Computed properties of KMgZn3Bi3 (R3m)

KMgZn3Bi3 was built from KMg4Sb3 (R-3m; itself a constructed crystal) by replacing Sb by Bi, then replacing 75% of the Mg by Zn in an ordered pattern.

Method
r2SCAN: meta-GGA DFT (VASP), gave the structure
PBEsol: plane-wave DFT (VASP), relaxed for itself
PET-OMat-S: machine-learned potential, relaxed for itself

Computing times, on virtual CPUs of a shared Intel Xeon server
Method | k-points | One run
r2SCAN (VASP) | 9×9×9 | 4.1 min on 12 CPUs
PBEsol (VASP) | 9×9×9 | 4 min on 2 CPUs
HSE06 (VASP) | 8×8×8 | 65 min on 16 CPUs
PET-OMat-S | n/a | under 1 s on 1 CPU
One run is the wall time to compute the 8-atom cell from scratch, at fixed geometry with those k-points, plus any analysis of its bands, orbitals and charges, which differs between methods. HSE06 (VASP) takes its exact exchange from every second k-point along each axis.

Properties
Formation energy (eV/atom): r2SCAN gives −0.162, PBEsol gives −0.066, PET-OMat-S gives −0.072
Volume per atom (Å³): r2SCAN gives 29.31, PBEsol gives 28.74, PET-OMat-S gives 30.72
Bulk modulus (GPa): PET-OMat-S gives 22

It has no band gap in r2SCAN. It has none in HSE06 either.

Stability
At 0 K, PET-OMat-S finds a vibration that is very soft or unstable.

Structure
The crystal is trigonal (R3m). Its primitive cell in POSCAR format:
KMgZn3Bi3
1.0
-4.6098 0 0
2.3049 -3.9922 0
2.3049 1.3307 12.7431
Zn Mg K Bi
3 1 1 3
Direct
0.394 0.197 0.591
0.8335 0.4167 0.2502
0.1746 0.5873 0.762
0.6029 0.8015 0.4044
0.9987 0.9994 0.9981
0.003 0.5015 0.5045
0.5361 0.2681 0.8042
0.4571 0.7285 0.1856